Relaxed surfaces of Ta5Re3 (Im-3m)

Miller indices refer to the conventional cell with roughly a = 6.4 Å. A slab's termination, or an adsorbate's site, needn't be the most stable one. Unless it was free, the lattice is the bulk crystal's, which may come from another functional.

A (110) slab (9 Re and 15 Ta atoms), relaxed in r2SCAN with the first 8 atoms held:
24
Lattice="5.5577 0 0 -1.8526 5.2399 0 0 0 26.2447" pbc="T T F"
Ta 0.926 1.31 11.988
Re 3.705 1.31 11.988
Re 0 3.93 11.988
Ta 2.779 3.93 11.988
Re 0 0 14.257
Ta 2.779 0 14.257
Ta -0.926 2.62 14.257
Ta 1.853 2.62 14.257
Ta 0.942 1.332 7.457
Ta 2.763 3.908 7.457
Re 3.723 1.297 7.57
Re -0.018 3.943 7.57
Ta 0 0 9.712
Ta 2.779 0 9.708
Ta -0.926 2.62 9.708
Re 1.853 2.62 9.7
Ta 0.924 1.307 16.537
Re 3.723 1.298 16.538
Re -0.017 3.942 16.538
Ta 2.781 3.933 16.537
Ta 2.779 0 18.728
Ta -0.926 2.62 18.728
Re 1.853 2.62 18.688
Ta 0 0 18.873

A (211) slab (12 Re and 20 Ta atoms), relaxed in r2SCAN with the first 16 atoms held:
32
Lattice="5.5577 0 0 0 9.0757 0 0 0 24.0698" pbc="T T F"
Re 1.853 0 10.07
Ta 4.631 0 10.07
Ta 1.853 4.538 10.07
Ta 4.631 4.538 10.07
Re 0 2.269 11.38
Ta 2.779 2.269 11.38
Re 0 6.807 11.38
Ta 2.779 6.807 11.38
Ta 0.926 0 12.69
Ta 3.705 0 12.69
Ta 0.926 4.538 12.69
Re 3.705 4.538 12.69
Re 1.853 2.269 14
Ta 4.631 2.269 14
Re 1.853 6.807 14
Ta 4.631 6.807 14
Ta 5.424 0 7.498
Ta 2.655 0 7.636
Ta 2.752 4.538 7.56
Re 5.505 4.538 7.658
Ta 0.902 2.286 8.74
Ta 0.902 6.79 8.74
Re 3.679 2.261 8.767
Re 3.679 6.815 8.767
Re 0.07 0 15.272
Ta 2.849 0 15.348
Ta 2.751 4.538 15.324
Ta 5.54 4.538 15.424
Re 3.794 2.271 16.395
Re 3.794 6.805 16.395
Ta 1.078 2.16 16.477
Ta 1.078 6.916 16.477

A (321) slab (18 Re and 30 Ta atoms), relaxed in r2SCAN with the first 20 atoms held:
48
Lattice="5.5577 0 0 -1.8526 13.8634 0 0 0 25.1909" pbc="T T F"
Ta 0.926 3.466 10.88
Re 3.705 3.466 10.88
Re 0 10.398 10.88
Ta 2.779 10.398 10.88
Re 1.853 0.99 11.738
Ta 4.631 0.99 11.738
Ta 0.926 7.922 11.738
Ta 3.705 7.922 11.738
Re 1.853 5.446 12.595
Ta 4.631 5.446 12.595
Ta 0.926 12.378 12.595
Re 3.705 12.378 12.595
Ta 0 2.971 13.453
Ta 2.779 2.971 13.453
Ta -0.926 9.902 13.453
Re 1.853 9.902 13.453
Ta 0.926 0.495 14.311
Re 3.705 0.495 14.311
Re 0 7.427 14.311
Ta 2.779 7.427 14.311
Ta 2.771 13.304 7.591
Re 0.017 13.273 7.695
Ta 1.722 3.963 8.356
Ta 0.866 10.84 8.359
Ta 4.505 3.935 8.498
Re 3.639 10.903 8.454
Ta 2.76 1.47 9.131
Re -0.02 1.491 9.174
Ta -0.921 8.401 9.153
Re 1.83 8.439 9.277
Re -0.007 5.944 10.015
Ta 2.767 5.989 9.984
Ta -0.913 12.868 10.044
Ta 1.861 12.874 10.039
Re 3.69 4.977 15.148
Ta 0.928 4.973 15.16
Ta 2.739 11.846 15.204
Ta -0.044 11.851 15.277
Re 3.739 9.38 15.919
Re 1.922 2.497 15.992
Ta 0.961 9.378 15.98
Ta 4.694 2.485 16.078
Re 0.082 0.054 16.654
Ta 2.922 0.143 16.758
Ta -0.907 6.943 16.8
Ta 1.89 6.987 16.924
Re 0.035 4.577 17.5
Ta 2.883 4.464 17.554

A (310) slab (18 Re and 30 Ta atoms), relaxed in r2SCAN with the first 16 atoms held:
48
Lattice="6.4175 0 0 -3.2088 10.147 0 0 0 26.0617" pbc="T T F"
Re 0 0 11.509
Ta 3.209 0 11.509
Ta -1.604 5.073 11.509
Ta 1.604 5.073 11.509
Re 0 3.044 12.523
Re 3.209 3.044 12.523
Ta -1.604 8.118 12.523
Ta 1.604 8.118 12.523
Ta 1.604 1.015 13.538
Ta 4.813 1.015 13.538
Re 0 6.088 13.538
Ta 3.209 6.088 13.538
Ta 1.604 4.059 14.553
Ta 4.813 4.059 14.553
Re 0 9.132 14.553
Re 3.209 9.132 14.553
Ta 3.209 8.388 7.486
Ta 1.641 2.834 7.592
Ta 4.777 2.834 7.592
Re 0 8.039 7.686
Re 0 1.021 8.488
Re 3.209 1.039 8.514
Ta -1.615 6.178 8.46
Ta 1.615 6.178 8.46
Ta 0 4.07 9.41
Re 3.209 4.061 9.407
Ta -1.601 9.146 9.484
Ta 1.601 9.146 9.484
Ta 1.602 2.046 10.52
Ta 4.816 2.046 10.52
Re 0 7.077 10.507
Re 3.209 7.11 10.463
Ta 0 2.046 15.566
Re 3.209 2.042 15.557
Ta -1.593 7.116 15.559
Ta 1.593 7.116 15.559
Re 0 5.08 16.622
Re 3.209 5.05 16.603
Ta -1.612 10.14 16.592
Ta 1.612 10.14 16.592
Ta 1.622 2.977 17.64
Ta 4.796 2.977 17.64
Re 3.209 8.007 17.553
Ta 0 8.152 17.743
Re 0 1.027 18.359
Re 3.209 1.059 18.373
Ta -1.667 6.112 18.436
Ta 1.667 6.112 18.436
